Relaxed surfaces of BaNb3O7N (Cm)

Miller indices refer to the conventional cell with roughly a = 20.9 Å, b = 3.9 Å, c = 9.0 Å, beta = 90.2°. A slab's termination, or an adsorbate's site, needn't be the most stable one. Unless it was free, the lattice is the bulk crystal's, which may come from another functional.

A (010) slab (12 Ba, 12 N, 36 Nb and 84 O atoms), relaxed in r2SCAN with the first 48 atoms held:
144
Lattice="8.9428 0 0 -0.0129 20.7147 0 0 0 25.432" pbc="T T F"
Ba 8.93 0 11.753
Ba 4.592 0.726 11.753
O 7.666 3.443 11.753
O 1.467 3.518 11.753
Nb 0.041 5.294 11.753
N 4.437 6.419 11.753
O 7.543 6.378 11.753
O 1.365 6.538 11.753
Nb 6.112 7.878 11.753
Nb 2.821 7.983 11.753
O 4.527 9.12 11.753
O 7.345 9.22 11.753
O 1.691 9.418 11.753
O 6.288 11.905 11.753
O 3.042 12.144 11.753
O 0.185 12.324 11.753
Nb 1.769 13.414 11.753
Nb 7.18 13.491 11.753
N 5.774 14.73 11.753
O 2.91 15.043 11.753
O 0.004 15.078 11.753
Nb 4.463 16.054 11.753
O 5.948 17.861 11.753
O 2.972 18.058 11.753
O 6.295 1.547 13.679
O 3.048 1.787 13.679
O 0.192 1.967 13.679
Nb 1.776 3.057 13.679
Nb 7.186 3.134 13.679
N 5.78 4.372 13.679
O 0.011 4.72 13.679
O 2.917 4.685 13.679
Nb 4.469 5.696 13.679
O 5.954 7.504 13.679
O 2.978 7.701 13.679
Ba 8.924 10.357 13.679
Ba 4.586 11.083 13.679
O 7.66 13.801 13.679
O 1.461 13.875 13.679
Nb 0.035 15.651 13.679
O 7.536 16.735 13.679
N 4.43 16.776 13.679
O 1.359 16.896 13.679
Nb 6.105 18.235 13.679
Nb 2.814 18.341 13.679
O 4.521 19.478 13.679
O 7.339 19.577 13.679
O 1.685 19.776 13.679
O 0.144 13.063 7.179
O 4.37 8.599 7.268
O 1.434 6.263 7.411
O 2.975 15.227 7.411
O 7.563 6.371 7.451
N 5.934 15.059 7.539
O 1.343 3.543 7.936
O 7.68 3.574 7.879
Nb 0 5.094 7.919
Nb 2.799 7.653 7.929
Nb 1.772 13.815 7.921
Nb 4.571 16.317 7.943
O 5.846 17.985 7.919
O 3.191 18.113 7.906
Nb 6.004 7.519 7.959
Nb 7.336 13.786 7.952
O 0.028 15.368 8.049
Ba 4.371 0.324 8.068
N 4.493 6.224 8.055
O 1.726 9.093 8.057
O 2.791 12.373 8.053
Ba 8.732 0.302 8.157
O 6.554 12.191 8.17
O 6.692 9.18 8.403
Ba 4.598 10.853 9.248
O 6.396 1.437 9.402
Ba 8.771 10.325 9.519
O 1.746 19.91 9.554
O 3.094 1.805 9.672
Nb 7.15 3.105 9.741
Nb 2.779 18.377 9.708
Nb 1.815 3.099 9.753
O 8.878 4.907 9.776
O 3.012 7.602 9.81
O 1.46 14.023 9.805
O 7.672 13.972 9.837
Nb 0.039 15.776 9.847
N 4.468 16.649 9.781
Nb 6.18 18.263 9.77
O 7.416 19.624 9.783
O 0.181 1.994 9.876
O 2.798 4.733 9.881
Nb 4.472 5.597 9.909
O 5.996 7.209 9.867
O 7.492 16.827 9.922
O 1.375 17.053 9.884
O 4.548 19.48 9.943
N 5.633 4.105 9.955
O 7.499 6.47 15.51
O 1.381 6.696 15.548
O 4.554 9.123 15.489
N 5.626 14.462 15.477
Nb 4.465 15.954 15.523
O 7.678 3.614 15.595
O 1.467 3.666 15.627
Nb 0.045 5.418 15.585
O 7.422 9.267 15.649
O 0.175 12.351 15.556
O 2.792 15.09 15.551
O 5.99 17.566 15.565
O 3.006 17.96 15.622
N 4.474 6.291 15.651
Nb 6.187 7.905 15.662
Nb 2.785 8.019 15.724
Nb 1.808 13.456 15.679
Nb 7.143 13.463 15.691
O 8.871 15.265 15.656
O 3.087 12.163 15.76
O 1.752 9.552 15.878
Ba 8.764 20.682 15.913
O 6.39 11.794 16.03
Ba 4.604 0.496 16.184
O 6.685 19.537 17.029
O 6.56 1.834 17.262
Ba 8.725 10.66 17.275
O 2.798 2.016 17.379
O 0.034 5.011 17.383
Ba 4.365 10.681 17.364
N 4.487 16.581 17.377
O 1.72 19.451 17.375
Nb 7.342 3.429 17.48
Nb 1.778 3.457 17.511
Nb 4.578 5.96 17.489
O 5.852 7.628 17.513
O 3.198 7.756 17.526
O 1.336 13.9 17.496
Nb -0.006 15.451 17.513
Nb 5.998 17.876 17.473
Nb 2.792 18.011 17.503
O 7.674 13.931 17.553
N 5.94 4.702 17.893
O 2.982 4.869 18.021
O 1.428 16.62 18.021
O 7.556 16.728 17.981
O 4.363 18.956 18.164
O 0.151 2.705 18.253

A (20-1) slab (4 Ba, 4 N, 12 Nb and 28 O atoms), relaxed in r2SCAN with the first 20 atoms held:
48
Lattice="3.8528 0 0 1.9264 13.6796 0 0 0 27.9987" pbc="T T F"
Ba 1.926 10.13 12.089
Nb 1.926 3.803 12.431
Nb 3.853 6.613 12.481
O 1.926 1.995 12.621
O 1.926 6.065 12.642
O 3.853 4.257 12.782
O 3.853 8.396 12.842
Nb 3.853 13.63 12.779
O 3.853 0.061 13.082
O 3.853 11.654 13.328
O 1.926 4.216 14.671
O 3.853 6.223 14.718
N 1.926 0.079 15.024
O 3.853 2.385 15.005
Nb 3.853 4.363 15.205
Nb 3.853 11.56 15.339
O 3.853 9.739 15.396
Nb 3.853 0.605 15.52
O 1.926 11.946 15.464
Ba 1.926 7.846 15.848
O 1.926 2.224 7.999
N 1.926 5.881 8.147
O 3.853 12.194 8.132
O 3.853 8.276 8.185
O 1.926 10.232 8.209
Nb 3.853 10.367 8.566
Nb 1.926 3.906 8.685
O 3.853 4.2 8.721
Nb 3.853 6.531 8.697
Ba 3.853 0.086 8.806
O 3.853 10.379 10.374
O 1.926 3.806 10.618
N 3.853 6.606 10.595
O 3.853 13.432 10.987
O 3.853 4.484 16.999
N 3.853 0.763 17.413
O 3.853 11.633 17.442
O 3.853 7.699 17.645
Ba 1.926 4.321 19.033
Nb 3.853 0.696 19.236
Nb 3.853 11.656 19.229
Nb 3.853 7.745 19.445
O 1.926 0.15 19.647
O 1.926 12.165 19.626
O 3.853 2.429 19.766
O 1.926 7.976 19.821
O 3.853 9.96 19.794
O 3.853 5.95 19.857

A (40-1) slab (6 Ba, 6 N, 18 Nb and 42 O atoms), relaxed in r2SCAN with the first 39 atoms held:
72
Lattice="3.8528 0 0 1.9264 20.6624 0 0 0 31.0706" pbc="T T F"
Nb 1.926 2.497 12.312
O 3.853 9.391 12.371
Ba 1.926 12.935 12.383
O 3.853 14.871 12.576
O 3.853 2.811 12.792
Nb 3.853 16.611 13.119
O 1.926 4.565 13.252
Nb 3.853 5.135 13.28
O 1.926 16.935 13.363
N 3.853 18.792 13.541
Ba 1.926 8.587 14.062
O 3.853 11.926 14.052
O 3.853 6.702 14.205
Nb 1.926 19.126 14.183
O 3.853 0.314 14.279
O 1.926 2.153 14.563
Nb 3.853 2.117 15.117
O 3.853 16.125 15.134
O 3.853 4.034 15.266
O 3.853 9.621 15.732
Nb 3.853 11.668 15.86
N 1.926 18.655 15.986
O 1.926 11.673 16.183
O 3.853 13.651 16.381
Nb 3.853 15.422 16.794
O 3.853 1.653 16.854
Ba 1.926 5.197 16.865
O 3.853 7.133 17.058
O 1.926 15.735 17.275
Nb 3.853 8.873 17.602
O 3.853 17.489 17.735
O 1.926 9.197 17.846
Nb 1.926 18.06 17.762
N 3.853 11.054 18.024
Ba 1.926 0.849 18.545
O 3.853 4.188 18.535
Nb 1.926 11.388 18.666
O 1.926 19.626 18.688
O 1.926 13.238 18.762
O 1.926 2.596 7.602
Nb 1.926 3.922 8.831
N 1.926 5.912 8.924
Ba 3.853 0.904 9.074
O 3.853 4.041 9.1
Nb 3.853 6.338 9.678
O 3.853 8.122 9.683
O 3.853 20.028 9.663
O 1.926 10 10.251
O 1.926 2.848 10.472
Nb 3.853 10.042 10.685
O 3.853 11.86 10.962
O 3.853 17.394 11.26
Nb 3.853 19.246 11.387
N 3.853 5.786 11.499
O 1.926 19.511 11.673
O 1.926 0.761 12.049
O 3.853 15.03 19.06
O 3.853 8.203 19.601
Nb 1.926 15.227 19.592
O 1.926 16.994 19.712
O 3.853 1.914 20.118
Nb 3.853 3.711 20.274
N 1.926 10.96 20.568
O 1.926 3.879 20.723
O 3.853 5.792 21.228
Nb 3.853 7.553 21.272
O 1.926 14.563 21.323
O 1.926 7.902 21.834
Ba 3.853 13.023 21.864
Nb 1.926 10.072 22.188
O 3.853 9.487 22.374
O 1.926 11.501 23.279
